Relaxed structures from a DFT study of the gas-phase reaction Al(CH3CH(CH3)O)(CH3)2 + SiF(OH)(OSiH3)2 → Al(OSiF(OSiH3)2)(CH3)2 + CH3CH(CH3)OH; second reactant: a molecular model of a silanol beside a fluoride, surface modeled: silica

They can include metastable forms and fragments. Learned potentials proposed many of the starting structures.

A free molecule (1 F, 7 H, 3 O and 3 Si atoms, singlet), relaxed in ωB97X-D3(BJ):
14
pbc="F F F"
O 1.288 -0.966 1.462
H 1.396 -1.055 2.413
Si 0.583 0.372 0.863
F 1.372 1.655 1.373
O -0.949 0.541 1.339
Si -2.43 0.546 0.619
H -3.45 0.505 1.694
H -2.598 1.778 -0.19
H -2.573 -0.644 -0.257
O 0.665 0.283 -0.744
Si 1.495 -0.571 -1.885
H 1.035 -1.981 -1.89
H 2.951 -0.519 -1.6
H 1.213 0.056 -3.198

A free molecule (1 Al, 2 C, 1 F, 12 H, 3 O and 3 Si atoms, singlet), relaxed in ωB97X-D3(BJ):
22
pbc="F F F"
Al -0.517 1.188 -0.702
C -2.146 0.813 -1.702
H -3.019 1.353 -1.298
H -2.391 -0.263 -1.718
H -2.035 1.124 -2.755
C 0.044 2.916 -0.017
H 0.552 3.5 -0.805
H -0.808 3.522 0.333
H 0.758 2.815 0.817
O 0.678 -0.067 -0.73
Si 0.561 -1.64 -0.474
F 0.195 -2.435 -1.799
O -0.658 -1.922 0.584
Si -1.661 -0.956 1.423
H -1.481 -1.139 2.88
H -3.07 -1.154 1.023
H -1.316 0.488 1.141
O 1.937 -2.262 0.098
Si 3.29 -1.609 0.769
H 4.086 -0.895 -0.259
H 4.089 -2.717 1.344
H 2.912 -0.657 1.847

The products' complex (1 Al, 5 C, 1 F, 20 H, 4 O and 3 Si atoms, singlet), relaxed in ωB97X-D3(BJ):
34
pbc="F F F"
Al 1.13 1.547 0.209
C 1.031 3.497 0.268
H 2.032 3.96 0.215
H 0.44 3.907 -0.568
H 0.567 3.855 1.205
C 2.021 0.57 1.662
H 2.025 -0.525 1.523
H 3.079 0.881 1.729
H 1.579 0.772 2.655
C -2.921 1.068 1.277
H -2.964 2.144 1.056
H -3.406 0.521 0.452
H -3.494 0.875 2.197
C -1.482 0.612 1.449
H -0.998 1.19 2.251
C -1.342 -0.876 1.728
H -0.283 -1.162 1.807
H -1.845 -1.133 2.672
H -1.812 -1.47 0.926
O -0.732 0.966 0.257
O 1.436 0.853 -1.381
H -0.938 0.364 -0.492
Si 0.912 -0.275 -2.347
F 0.851 0.187 -3.865
O -0.642 -0.673 -1.917
Si -1.518 -2.041 -2.237
H -2.886 -1.794 -1.717
H -1.556 -2.303 -3.694
H -0.925 -3.2 -1.526
O 1.772 -1.652 -2.328
Si 2.55 -2.474 -1.132
H 3.754 -1.733 -0.687
H 2.932 -3.801 -1.669
H 1.631 -2.655 0.024

The reactants' complex (1 Al, 5 C, 1 F, 20 H, 4 O and 3 Si atoms, singlet), relaxed in ωB97X-D3(BJ):
34
pbc="F F F"
Al 0.524 0.515 0.984
C 1.117 -0.525 2.538
H 0.843 0.033 3.451
H 0.644 -1.517 2.626
H 2.209 -0.671 2.588
C 1.463 2.102 0.338
H 2.519 1.889 0.095
H 0.989 2.516 -0.569
H 1.466 2.913 1.086
C -3.532 0.511 1.426
H -3.462 1.509 1.884
H -3.868 0.634 0.383
H -4.293 -0.073 1.968
C -2.177 -0.185 1.463
H -1.868 -0.3 2.52
C -2.226 -1.572 0.824
H -1.242 -2.065 0.876
H -2.954 -2.218 1.339
H -2.521 -1.5 -0.236
O -1.222 0.638 0.801
O -1.056 0.621 -1.772
H -1.331 0.728 -0.809
Si 0.144 -0.398 -2.014
F -0.326 -1.823 -2.536
O 0.888 -0.734 -0.543
Si 2.102 -1.893 -0.33
H 3.273 -1.208 0.254
H 1.585 -2.953 0.557
H 2.414 -2.424 -1.674
O 1.256 0.133 -3.039
Si 1.993 1.533 -3.512
H 3.241 1.701 -2.727
H 1.089 2.686 -3.29
H 2.319 1.402 -4.951
